Relaxed structures from a DFT study of these cases:
- rutile TiO2 with 1 Nd for Ti and 1 Ta for Ti in 8 formula units; lowest arrangement found, stress-free
- anatase TiO2 with 1 Nd for Ti and 1 Ta for Ti in 8 formula units; lowest arrangement found, stress-free
- α-PbO2-type TiO2 with 1 Nd for Ti and 1 Ta for Ti in 8 formula units; lowest arrangement found, stress-free

They can include metastable forms, forms that only their symmetry keeps from distorting, and reference structures, such as a clean host or a free molecule. Many lattices were held, and may come from another functional. Learned potentials proposed many of the starting structures, and made any amorphous part.

A crystal, started in the rutile structure (NdTaTi6O16), loosely relaxed in PBEsol with the lattice free:
{"group": "Cm", "cell": {"a": 14.051, "b": 6.466, "c": 7.229, "beta": 119.93}, "sites": [["Nd", "2a", 0.1332, 0.5, 0.1387], ["O", "2a", 0.1216, 0, 0.3226], ["O", "2a", 0.1294, 0.5, 0.46], ["O", "2a", 0.1323, 0.5, 0.8152], ["O", "2a", 0.1376, 0, 0.9964], ["O", "2a", 0.3758, 0.5, 0.0599], ["O", "2a", 0.3815, 0.5, 0.7], ["O", "2a", 0.387, 0, 0.584], ["O", "2a", 0.3906, 0, 0.2248], ["O", "4b", 0.0146, 0.1926, 0.5283], ["O", "4b", 0.25, 0.1916, 0.7404], ["O", "4b", 0.2865, 0.2944, 0.3091], ["O", "4b", 0.4792, 0.208, 0.9778], ["Ta", "2a", 0.2579, 0.5, 0.7814], ["Ti", "2a", 0.0081, 0, 0.0193], ["Ti", "2a", 0.0109, 0.5, 0.5005], ["Ti", "2a", 0.1264, 0, 0.5766], ["Ti", "2a", 0.2702, 0, 0.256], ["Ti", "2a", 0.3762, 0, 0.8198], ["Ti", "2a", 0.3912, 0.5, 0.4586]]}

A crystal, started in the rutile structure (NdTaTi6O16), loosely relaxed in PBEsol with the lattice free:
{"group": "C2/m", "cell": {"a": 14.044, "b": 6.486, "c": 6.93, "beta": 117.91}, "sites": [["Nd", "2c", 0, 0, 0.5], ["O", "4i", 0.0053, 0, 0.832], ["O", "4i", 0.0198, 0.5, 0.7272], ["O", "4i", 0.2404, 0, 0.0481], ["O", "4i", 0.2434, 0, 0.4287], ["O", "8j", 0.1215, 0.3039, 0.1379], ["O", "8j", 0.1512, 0.2083, 0.6435], ["Ta", "2b", 0, 0.5, 0], ["Ti", "4i", 0.1192, 0, 0.1083], ["Ti", "4i", 0.1438, 0.5, 0.6885], ["Ti", "4i", 0.2474, 0.5, 0.3039]]}

A crystal, started in the rutile structure (1 Nd, 16 O, 1 Ta and 6 Ti atoms), relaxed in PBEsol with the lattice free:
24
Lattice="4.5758 4.559 0.0137 5.191 -5.1727 -0.0515 -4.8597 0.265 -6.0644" pbc="T T T"
Ti 0.083 -0.123 -5.85
O -1.405 -1.347 -5.822
O 1.181 1.471 -5.61
Ti 2.952 -2.936 -4.728
O 3.981 0.499 -4.747
O 0.91 -0.89 -4.481
O -1.057 0.923 -4.523
O 0.711 3.925 -4.49
Ti 1.992 2.655 -4.438
O 1.614 -3.46 -3.488
O 3.62 -1.785 -3.283
Ta 4.783 -0.255 -3.138
Ti 0.174 -0.126 -2.91
O 1.363 1.476 -2.943
O 3.157 3.207 -2.947
O 3.805 0.737 -1.734
O 4.378 -4.329 -1.552
O 0.977 -0.965 -1.557
Ti 2.558 2.036 -1.57
Nd 2.548 -2.922 -1.481
O 5.803 -0.75 -1.461
Ti 5.169 -5.11 -0.113
O 1.496 1.34 -0.095
O 3.292 3.06 -0.067

A crystal, started in the rutile structure (1 Nd, 16 O, 1 Ta and 6 Ti atoms), relaxed in r2SCAN+rVV10 with the lattice free:
24
Lattice="4.6048 4.6229 0.003 4.8292 -4.8465 0.0333 -4.7383 0.1295 -6.1531" pbc="T T T"
O -1.407 -1.363 -5.924
Ti 0.102 -0.206 -5.914
O 1.302 1.325 -5.673
Ti 2.611 -2.619 -4.715
O 3.763 0.817 -4.618
O -0.95 0.926 -4.603
O 0.794 3.772 -4.634
O 0.885 -0.943 -4.471
Ti 2.175 2.493 -4.53
O 1.457 -3.438 -3.49
O 3.319 -1.533 -3.25
Ta 4.626 -0.146 -3.115
Ti 0.107 0.067 -2.981
O 1.392 1.497 -2.963
O 3.163 3.311 -3.001
O 3.865 0.994 -1.655
Ti 2.5 2.312 -1.562
O 3.98 -3.906 -1.474
Nd 2.092 -2.626 -1.499
O 5.637 -0.826 -1.48
O 0.86 -0.745 -1.533
O 1.442 1.449 -0.083
O 3.232 3.229 -0.052
Ti 4.771 -4.653 -0.019

A crystal, started in the rutile structure (1 Nd, 16 O, 1 Ta and 6 Ti atoms), relaxed in LDA with the lattice free:
24
Lattice="4.5642 4.6118 0.0002 4.7179 -4.7702 0.0326 -4.6605 0.0982 -6.0842" pbc="T T T"
O -1.389 -1.379 -5.887
Ti 0.096 -0.214 -5.86
O 1.309 1.285 -5.595
Ti 2.522 -2.541 -4.659
O -0.922 0.91 -4.563
O 0.808 3.73 -4.606
O 3.687 0.86 -4.536
Ti 2.229 2.428 -4.487
O 0.876 -0.945 -4.411
O 1.415 -3.421 -3.471
O 3.228 -1.507 -3.188
Ta 4.573 -0.164 -3.089
Ti 0.085 0.113 -2.968
O 3.156 3.299 -2.975
O 1.382 1.503 -2.923
O 3.867 1.022 -1.606
O 3.848 -3.826 -1.473
Nd 1.949 -2.594 -1.485
O 5.58 -0.809 -1.469
O 0.856 -0.679 -1.5
Ti 2.483 2.328 -1.539
O 1.407 1.478 -0.087
Ti 4.66 -4.562 -0.03
O 3.202 3.246 -0.047

A crystal, started in the columbite structure (NdTaTi6O16), loosely relaxed in PBEsol with the lattice free:
{"group": "C2", "cell": {"a": 9.297, "b": 10.9, "c": 5.01, "beta": 93.82}, "sites": [["Nd", "2a", 0, 0.38, 0], ["O", "4c", 0.1079, 0.9585, 0.3398], ["O", "4c", 0.114, 0.0598, 0.8224], ["O", "4c", 0.1151, 0.5649, 0.8379], ["O", "4c", 0.1202, 0.7032, 0.3412], ["O", "4c", 0.1307, 0.4586, 0.3703], ["O", "4c", 0.1314, 0.2744, 0.7042], ["O", "4c", 0.137, 0.2057, 0.2495], ["O", "4c", 0.1461, 0.8208, 0.8701], ["Ta", "2b", 0, 0.128, 0.5], ["Ti", "2a", 0, 0.9256, 0], ["Ti", "2b", 0, 0.5873, 0.5], ["Ti", "4c", 0.2326, 0.8445, 0.5291], ["Ti", "4c", 0.2338, 0.6638, 0.0375]]}

A crystal, started in the columbite structure (NdTaTi6O16), loosely relaxed in PBEsol with the lattice free:
{"group": "C2", "cell": {"a": 9.443, "b": 11.179, "c": 4.989, "beta": 91.54}, "sites": [["Nd", "2a", 0, 0.8899, 0], ["O", "4c", 0.1098, 0.447, 0.3335], ["O", "4c", 0.1122, 0.5602, 0.8235], ["O", "4c", 0.1158, 0.0684, 0.8308], ["O", "4c", 0.1249, 0.1878, 0.3323], ["O", "4c", 0.1284, 0.6993, 0.3001], ["O", "4c", 0.1288, 0.9476, 0.3786], ["O", "4c", 0.1344, 0.3112, 0.8416], ["O", "4c", 0.1655, 0.7922, 0.7893], ["Ta", "2a", 0, 0.4173, 0], ["Ti", "2b", 0, 0.088, 0.5], ["Ti", "2b", 0, 0.6064, 0.5], ["Ti", "4c", 0.2404, 0.1599, 0.0215], ["Ti", "4c", 0.2426, 0.3392, 0.5083]]}

A crystal, started in the columbite structure (NdTaTi6O16), loosely relaxed in PBEsol with the lattice free:
{"group": "C2", "cell": {"a": 9.457, "b": 11.196, "c": 4.965, "beta": 91.94}, "sites": [["Nd", "2b", 0, 0.6171, 0.5], ["O", "4c", 0.1078, 0.0517, 0.8294], ["O", "4c", 0.1139, 0.9407, 0.3188], ["O", "4c", 0.116, 0.4337, 0.3382], ["O", "4c", 0.1252, 0.307, 0.834], ["O", "4c", 0.1274, 0.8023, 0.7888], ["O", "4c", 0.1285, 0.5522, 0.8773], ["O", "4c", 0.1334, 0.1863, 0.3395], ["O", "4c", 0.1643, 0.7101, 0.2786], ["Ta", "2a", 0, 0.4139, 0], ["Ti", "2a", 0, 0.8976, 0], ["Ti", "2b", 0, 0.0872, 0.5], ["Ti", "4c", 0.2307, 0.1567, 0.0074], ["Ti", "4c", 0.2478, 0.8386, 0.4847]]}

A crystal, started in the columbite structure (1 Nd, 16 O, 1 Ta and 6 Ti atoms), loosely relaxed in PBEsol with the lattice free:
24
Lattice="-0.051 0.01 4.9706 4.7748 5.6362 -0.0355 -4.6974 5.5719 0.0581" pbc="T T T"
O -1.127 4.978 0.24
O -1.355 2.213 0.431
O 3.565 4.932 0.397
O -1.092 7.797 0.64
Ti 2.345 3.771 1.173
Ti -2.223 3.873 1.248
Ti 0.2 6.66 1.224
Ti -0.137 1.066 1.318
O 1.12 2.225 1.852
O 1.205 4.909 2.047
O 1.375 7.807 2.125
O -3.587 5.014 2.324
O -0.756 6.079 2.688
O -1.274 3.469 2.836
O 3.644 6.313 2.937
O -1.269 9.109 2.903
Ti 0.067 4.593 3.595
Ti 2.33 7.45 3.735
Nd -2.36 7.12 3.763
Ta -0.033 10.196 3.808
O 1.254 3.566 4.547
O 1.119 6.31 4.523
O 1.306 9.061 4.62
O -3.952 6.063 4.871

A crystal, started in the columbite structure (1 Nd, 16 O, 1 Ta and 6 Ti atoms), loosely relaxed in PBEsol with the lattice free:
24
Lattice="0.0705 -0.0067 4.9833 4.7461 5.6161 0.0572 -4.687 5.5666 -0.0726" pbc="T T T"
O -1.486 8.022 0.123
O -1.061 4.901 0.414
O 3.678 5.023 0.367
O -1.198 2.174 0.479
Ti 2.343 3.913 1.147
Ti 0.148 0.993 1.254
Ti -2.247 3.881 1.303
Nd 0 6.905 1.285
O 1.331 2.163 2.047
O 1.147 4.911 2.121
O -3.58 4.98 2.08
O 1.622 7.997 2.315
O -1.104 9.032 2.675
O -1.119 3.513 2.932
O 3.804 6.244 2.948
O -1.145 6.223 3.146
Ti 0.079 4.68 3.73
Ti -2.401 7.43 3.668
Ti 0.069 10.079 3.711
Ta 2.625 7.458 3.851
O 1.307 6.241 4.409
O -3.571 6.246 4.548
O 1.264 3.57 4.582
O 1.383 9.03 4.753

A crystal, started in the columbite structure (1 Nd, 16 O, 1 Ta and 6 Ti atoms), relaxed in PBEsol with the lattice free:
24
Lattice="0.1679 0.0017 5.0063 4.6472 5.4552 0.1589 -4.6405 5.4515 -0.1537" pbc="T T T"
O -1.287 7.615 0.024
O 1.215 8.359 0.335
O -1.119 2.132 0.48
O -1.009 4.915 0.477
O 3.427 4.924 0.775
Ti 2.182 3.68 1.244
Ti 0.027 0.869 1.319
Ta 0.028 6.768 1.319
Ti -2.128 3.67 1.386
O -3.388 4.912 1.842
O 1.164 2.134 2.147
O 1.052 4.922 2.152
O -1.161 8.369 2.302
O 1.339 7.614 2.615
O -0.983 6.025 2.894
O -1.272 3.416 3.12
O 3.655 6.08 3.125
Ti -2.368 7.164 3.553
Ti 0.105 4.558 3.82
Nd 0.114 9.519 3.823
Ti 2.587 7.157 4.095
O 1.485 3.42 4.515
O -3.437 6.08 4.508
O 1.196 6.023 4.745

A crystal, started in the columbite structure (1 Nd, 16 O, 1 Ta and 6 Ti atoms), loosely relaxed in r2SCAN+rVV10 with the lattice free:
24
Lattice="0.1626 0.0016 5.0159 4.6435 5.4675 0.1542 -4.6383 5.4651 -0.1493" pbc="T T T"
O -1.284 7.625 0.032
O 1.22 8.384 0.328
O -1.116 2.134 0.483
O -1.014 4.92 0.473
O 3.421 4.936 0.773
Ti 0.024 0.872 1.32
Ti 2.177 3.692 1.25
Ta 0.026 6.782 1.321
Ti -2.129 3.683 1.385
O -3.384 4.926 1.851
O 1.158 2.135 2.149
O 1.053 4.926 2.161
O -1.172 8.394 2.315
O 1.332 7.624 2.612
O -0.989 6.04 2.89
O -1.27 3.423 3.126
O 3.643 6.099 3.126
Ti -2.372 7.182 3.564
Ti 0.101 4.57 3.827
Nd 0.109 9.547 3.83
Ti 2.581 7.176 4.096
O 1.473 3.426 4.524
O -3.434 6.1 4.523
O 1.193 6.038 4.763

A crystal, started in the columbite structure (1 Nd, 16 O, 1 Ta and 6 Ti atoms), loosely relaxed in LDA with the lattice free:
24
Lattice="0.1697 0.0021 4.9724 4.612 5.3954 0.1611 -4.6056 5.3921 -0.1551" pbc="T T T"
O -1.284 7.537 0.014
O 1.201 8.256 0.348
O -1.101 2.128 0.473
O -0.998 4.875 0.483
O 3.397 4.883 0.77
Ti 2.159 3.631 1.231
Ti 0.027 0.85 1.309
Ta 0.028 6.688 1.311
Ti -2.104 3.619 1.384
O -3.358 4.869 1.827
O 1.149 2.129 2.135
O 1.043 4.88 2.132
O -1.145 8.268 2.272
O 1.337 7.536 2.609
O -0.975 5.953 2.887
O -1.265 3.376 3.104
O 3.632 6.005 3.105
Ti -2.354 7.086 3.521
Ti 0.105 4.515 3.795
Nd 0.116 9.409 3.798
Ti 2.575 7.077 4.076
O 1.48 3.381 4.48
O -3.411 6.006 4.476
O 1.19 5.951 4.702
